Relaxed structures from a DFT study of the Σ31 (651)[-111] symmetric tilt grain boundary in bcc Ta

They can include metastable forms and reference structures, such as a clean host or a free molecule. Learned potentials proposed many of the starting structures, and made any amorphous part.

One form of the boundary (Ta62), relaxed in r2SCAN:
62
Lattice="2.8621 0 0 -0.954 15.0239 0 0 0 26.1766" pbc="T T T"
Ta 0.746 13.386 0.029
Ta 0.771 1.019 0.424
Ta -0.212 3.726 1.065
Ta 1.665 6.391 1.744
Ta 0.741 8.997 2.166
Ta -0.165 11.673 2.277
Ta 1.736 14.362 2.461
Ta 1.714 2.011 2.979
Ta 0.578 4.588 3.658
Ta -0.232 7.38 4.401
Ta 1.783 10.086 4.607
Ta 0.845 12.722 4.637
Ta 0.923 0.379 4.905
Ta 2.439 2.676 5.878
Ta 1.348 5.36 6.057
Ta 1.76 14.129 6.941
Ta 0.9 8.741 6.998
Ta -0.047 11.401 6.964
Ta 2.289 6.538 8.188
Ta 0.376 3.844 8.313
Ta 1.242 1.162 8.384
Ta 0.932 13.066 9.173
Ta 1.952 10.397 9.428
Ta 0.322 7.985 10.21
Ta 1.251 5.32 10.581
Ta 2.2 2.657 10.68
Ta -0.751 14.989 10.975
Ta 0.09 12.225 11.579
Ta 1.165 9.607 12.193
Ta 2.158 6.985 12.753
Ta 0.254 4.327 12.977
Ta 1.162 1.638 13.118
Ta 1.137 14.004 13.512
Ta 2.12 11.298 14.154
Ta 0.243 8.633 14.833
Ta 1.167 6.027 15.254
Ta 2.073 3.35 15.366
Ta 0.172 0.662 15.549
Ta 0.194 13.013 16.068
Ta 1.33 10.436 16.746
Ta 2.14 7.644 17.49
Ta 1.063 2.302 17.725
Ta 0.125 4.938 17.695
Ta 0.985 14.645 17.993
Ta -0.531 12.348 18.966
Ta 0.56 9.664 19.146
Ta 0.148 0.895 20.03
Ta 1.955 3.623 20.052
Ta 1.008 6.283 20.087
Ta -0.381 8.486 21.276
Ta 1.532 11.18 21.401
Ta 0.666 13.862 21.472
Ta 0.976 1.958 22.262
Ta -0.044 4.627 22.517
Ta 1.586 7.039 23.299
Ta 0.657 9.704 23.669
Ta -0.292 12.366 23.768
Ta 2.659 0.035 24.063
Ta 1.818 2.799 24.667
Ta 0.743 5.417 25.281
Ta -0.25 8.039 25.841
Ta 1.654 10.697 26.066

One form of the boundary (Ta60), relaxed in r2SCAN:
60
Lattice="2.8621 0 0 -0.954 15.0239 0 0 0 25.3251" pbc="T T T"
Ta 0.73 13.251 0.071
Ta 0.668 0.847 0.479
Ta 2.475 3.433 1.026
Ta 1.619 6.157 1.638
Ta 0.747 8.834 2.055
Ta -0.178 11.543 2.22
Ta 1.726 14.232 2.575
Ta 1.475 1.654 3.19
Ta 0.461 4.289 3.468
Ta -0.211 7.312 4.295
Ta 1.802 10.003 4.433
Ta 0.899 12.691 4.598
Ta -0.473 14.953 5.625
Ta 2.355 2.569 5.677
Ta 1.287 5.278 5.747
Ta -0.09 11.483 6.705
Ta 1.016 8.816 6.853
Ta 2.366 6.531 7.804
Ta 0.382 3.844 8.011
Ta 1.317 1.205 8.057
Ta 1.222 13.528 8.286
Ta 2.019 10.758 9.114
Ta 0.293 8.182 9.733
Ta 1.269 5.483 10.195
Ta 2.224 2.755 10.336
Ta 0.28 0.092 10.532
Ta 0.287 12.533 11.05
Ta 1.23 9.874 11.703
Ta 2.197 7.209 12.253
Ta 0.245 4.483 12.532
Ta 1.179 1.773 12.733
Ta 1.24 14.177 13.141
Ta -0.567 11.591 13.689
Ta 0.289 8.867 14.301
Ta 1.161 6.19 14.718
Ta 2.086 3.481 14.883
Ta 0.182 0.792 15.237
Ta 0.433 13.37 15.852
Ta 1.447 10.735 16.131
Ta 2.119 7.712 16.958
Ta 0.106 5.021 17.095
Ta 1.009 2.333 17.261
Ta 2.381 0.071 18.288
Ta -0.447 12.455 18.34
Ta 0.621 9.746 18.41
Ta 1.998 3.541 19.367
Ta 0.892 6.207 19.516
Ta -0.458 8.493 20.467
Ta 1.526 11.179 20.673
Ta 0.591 13.818 20.72
Ta 0.686 1.496 20.949
Ta -0.111 4.266 21.777
Ta 1.615 6.842 22.395
Ta 0.639 9.54 22.858
Ta -0.316 12.268 22.999
Ta 1.628 14.931 23.194
Ta 1.621 2.491 23.713
Ta 0.678 5.15 24.366
Ta -0.289 7.815 24.915
Ta 1.663 10.541 25.195

One form of the boundary (Ta64), relaxed in r2SCAN:
64
Lattice="2.8621 0 0 -0.954 15.0239 0 0 0 27.0133" pbc="T T T"
Ta 2.156 9.368 0.018
Ta 1.225 11.989 0.234
Ta 0.287 14.629 0.529
Ta 0.306 2.331 0.976
Ta 2.159 5.055 1.591
Ta 1.212 7.719 2.186
Ta 0.278 10.3 2.563
Ta -0.636 12.933 2.719
Ta 2.224 0.599 2.945
Ta 1.251 3.319 3.485
Ta 0.104 5.906 4.129
Ta 2.164 8.679 4.878
Ta 1.318 11.379 5.042
Ta 0.379 14.001 5.095
Ta 0.469 1.659 5.365
Ta 1.963 3.931 6.392
Ta 0.847 6.619 6.514
Ta 2.23 0.435 7.393
Ta -0.506 12.732 7.42
Ta 0.463 10.071 7.474
Ta 1.824 7.815 8.589
Ta -0.125 5.128 8.817
Ta 0.736 2.452 8.93
Ta 0.483 14.471 9.646
Ta 1.481 11.785 9.874
Ta -0.197 9.312 10.569
Ta 0.737 6.644 11.034
Ta 1.696 4 11.234
Ta 2.586 1.345 11.545
Ta -0.375 13.621 12.011
Ta 0.668 10.958 12.535
Ta 1.66 8.281 13.122
Ta -0.248 5.656 13.525
Ta 0.683 3.035 13.741
Ta 1.621 0.395 14.036
Ta 1.602 12.693 14.483
Ta -0.251 9.969 15.097
Ta 0.696 7.305 15.693
Ta 1.63 4.724 16.069
Ta 2.545 2.091 16.226
Ta -0.316 14.425 16.451
Ta 0.657 11.705 16.992
Ta 1.804 9.118 17.636
Ta -0.256 6.345 18.385
Ta 0.59 3.645 18.549
Ta 1.529 1.023 18.601
Ta 1.439 13.365 18.871
Ta -0.055 11.093 19.899
Ta 1.061 8.405 20.02
Ta 2.414 2.292 20.927
Ta -0.322 14.589 20.9
Ta 1.445 4.953 20.981
Ta 0.084 7.209 22.096
Ta 2.033 9.896 22.324
Ta 1.172 12.572 22.437
Ta 1.425 0.553 23.152
Ta 0.427 3.239 23.381
Ta 2.105 5.712 24.075
Ta 1.171 8.38 24.541
Ta 0.212 11.024 24.74
Ta -0.678 13.679 25.052
Ta 2.283 1.403 25.518
Ta 1.24 4.066 26.041
Ta 0.248 6.743 26.629

One form of the boundary (Ta58), relaxed in r2SCAN:
{"group": "P2_1", "cell": {"a": 2.862, "b": 24.485, "c": 15.054, "beta": 93.63}, "sites": [["Ta", "2a", 0.0216, 0.1367, 0.4262], ["Ta", "2a", 0.0225, 0.587, 0.082], ["Ta", "2a", 0.0258, 0.8951, 0.9092], ["Ta", "2a", 0.0538, 0.7075, 0.8605], ["Ta", "2a", 0.0556, 0.3214, 0.389], ["Ta", "2a", 0.0787, 0.4448, 0.6262], ["Ta", "2a", 0.0835, 0.7799, 0.1466], ["Ta", "2a", 0.1073, 0.4999, 0.3429], ["Ta", "2a", 0.1317, 0.9791, 0.1903], ["Ta", "2a", 0.1631, 0.2562, 0.6775], ["Ta", "2a", 0.2152, 0.6449, 0.3951], ["Ta", "2a", 0.2227, 0.8401, 0.431], ["Ta", "2a", 0.2492, 0.3856, 0.9152], ["Ta", "2a", 0.2668, 0.1273, 0.2469], ["Ta", "2a", 0.3012, 0.0838, 0.739], ["Ta", "2a", 0.3023, 0.1887, 0.9731], ["Ta", "2a", 0.3027, 0.9034, 0.7275], ["Ta", "2a", 0.3153, 0.0384, 0.5054], ["Ta", "2a", 0.3172, 0.5881, 0.9064], ["Ta", "2a", 0.3181, 0.3076, 0.2055], ["Ta", "2a", 0.3212, 0.7243, 0.6781], ["Ta", "2a", 0.3533, 0.5427, 0.672], ["Ta", "2a", 0.3539, 0.4912, 0.1638], ["Ta", "2a", 0.3712, 0.9881, 0.0106], ["Ta", "2a", 0.3928, 0.7941, 0.9726], ["Ta", "2a", 0.3985, 0.6785, 0.2016], ["Ta", "2a", 0.4143, 0.2358, 0.5023], ["Ta", "2a", 0.4181, 0.4216, 0.4543], ["Ta", "2a", 0.483, 0.8655, 0.2563]]}

The cleaved cell (Ta62, net moment 0.9 μB), relaxed in r2SCAN:
62
Lattice="2.8621 0 0 -0.954 15.0239 0 0 0 39.1766" pbc="T T F"
Ta 1.104 13.133 6.925
Ta 2.106 10.608 7.357
Ta 0.164 8.011 7.852
Ta 1.139 5.43 8.211
Ta 2.065 2.8 8.445
Ta -0.727 15.021 8.696
Ta 0.17 12.328 9.31
Ta 1.13 9.663 9.844
Ta 2.081 7.047 10.33
Ta 0.193 4.408 10.601
Ta 1.135 1.734 10.777
Ta 1.14 14.084 11.241
Ta 2.114 11.349 11.834
Ta 0.193 8.672 12.454
Ta 1.121 6.082 12.882
Ta 2.046 3.442 13.024
Ta 0.173 0.755 13.205
Ta 0.194 13.073 13.73
Ta 1.319 10.469 14.376
Ta 2.113 7.676 15.179
Ta 1.035 2.355 15.38
Ta 0.093 4.975 15.352
Ta 0.963 14.706 15.629
Ta -0.525 12.442 16.643
Ta 0.585 9.761 16.757
Ta 0.151 0.889 17.674
Ta 1.922 3.597 17.723
Ta 0.935 6.245 17.801
Ta -0.41 8.537 18.815
Ta 1.558 11.227 19.053
Ta 0.701 13.903 19.202
Ta 0.944 1.842 19.957
Ta -0.066 4.5 20.192
Ta 1.631 6.988 20.795
Ta 0.689 9.684 21.242
Ta -0.26 12.357 21.469
Ta 1.714 15.004 21.862
Ta 1.794 2.69 22.359
Ta 0.763 5.341 22.819
Ta -0.244 8.01 23.308
Ta 1.671 10.699 23.676
Ta 0.732 13.359 23.986
Ta 0.75 0.964 24.419
Ta -0.206 3.645 24.864
Ta 1.69 6.337 25.35
Ta 0.741 9.013 25.804
Ta -0.236 11.673 26.159
Ta 1.665 14.323 26.539
Ta 1.668 1.962 26.95
Ta 0.725 4.651 27.399
Ta -0.235 7.338 27.857
Ta 1.663 9.981 28.333
Ta 0.704 12.642 28.67
Ta 0.7 0.288 29.045
Ta 2.62 2.953 29.462
Ta 1.66 5.625 29.888
Ta 0.759 8.305 30.427
Ta -0.3 11.024 30.744
Ta 1.644 13.667 31.074
Ta 1.646 1.287 31.461
Ta 0.746 3.932 31.891
Ta -0.28 6.474 32.252

The cleaved cell (Ta62, net moment 0.8 μB), relaxed in r2SCAN:
62
Lattice="2.8621 0 0 -0.954 15.0239 0 0 0 39.1766" pbc="T T F"
Ta 2.06 6.28 7.007
Ta 0.251 3.741 7.307
Ta 1.15 1.06 7.651
Ta 1.132 13.377 8.023
Ta 2.028 10.715 8.42
Ta 0.235 8.051 8.851
Ta 1.161 5.402 9.378
Ta 2.13 2.724 9.679
Ta 0.201 0.017 10.006
Ta 0.187 12.337 10.425
Ta 1.135 9.685 10.913
Ta 2.109 7.084 11.499
Ta 0.219 4.451 11.842
Ta 1.163 1.75 12.102
Ta 1.151 14.037 12.462
Ta 2.139 11.331 12.984
Ta 0.244 8.691 13.591
Ta 1.162 6.12 14.093
Ta 2.073 3.47 14.28
Ta 0.182 0.742 14.462
Ta 0.209 13.038 14.942
Ta 1.353 10.452 15.544
Ta 2.152 7.7 16.369
Ta 1.065 2.367 16.616
Ta 0.129 4.999 16.566
Ta 0.992 14.702 16.841
Ta -0.506 12.439 17.842
Ta 0.617 9.765 17.948
Ta 0.174 0.906 18.892
Ta 1.944 3.612 18.951
Ta 0.956 6.261 19.012
Ta -0.394 8.548 20.018
Ta 1.581 11.234 20.247
Ta 0.732 13.913 20.404
Ta 0.973 1.848 21.178
Ta -0.039 4.503 21.421
Ta 1.649 6.993 22.005
Ta 0.701 9.693 22.436
Ta -0.224 12.374 22.666
Ta 1.746 15.017 23.074
Ta 1.823 2.691 23.593
Ta 0.77 5.335 24.04
Ta -0.227 8.007 24.511
Ta 1.689 10.711 24.852
Ta 0.776 13.387 25.186
Ta 0.797 0.985 25.661
Ta -0.182 3.641 26.121
Ta 1.696 6.31 26.565
Ta 0.748 9.001 26.963
Ta -0.195 11.701 27.324
Ta 1.709 14.369 27.738
Ta 1.696 1.973 28.252
Ta 0.736 4.626 28.661
Ta -0.216 7.308 29.058
Ta 1.709 9.991 29.434
Ta 0.75 12.667 29.802
Ta 0.794 0.31 30.331
Ta 2.592 3.005 30.704
Ta 1.675 5.652 31.064
Ta 0.734 8.33 31.444
Ta -0.168 10.991 31.834
Ta 1.662 13.536 32.169
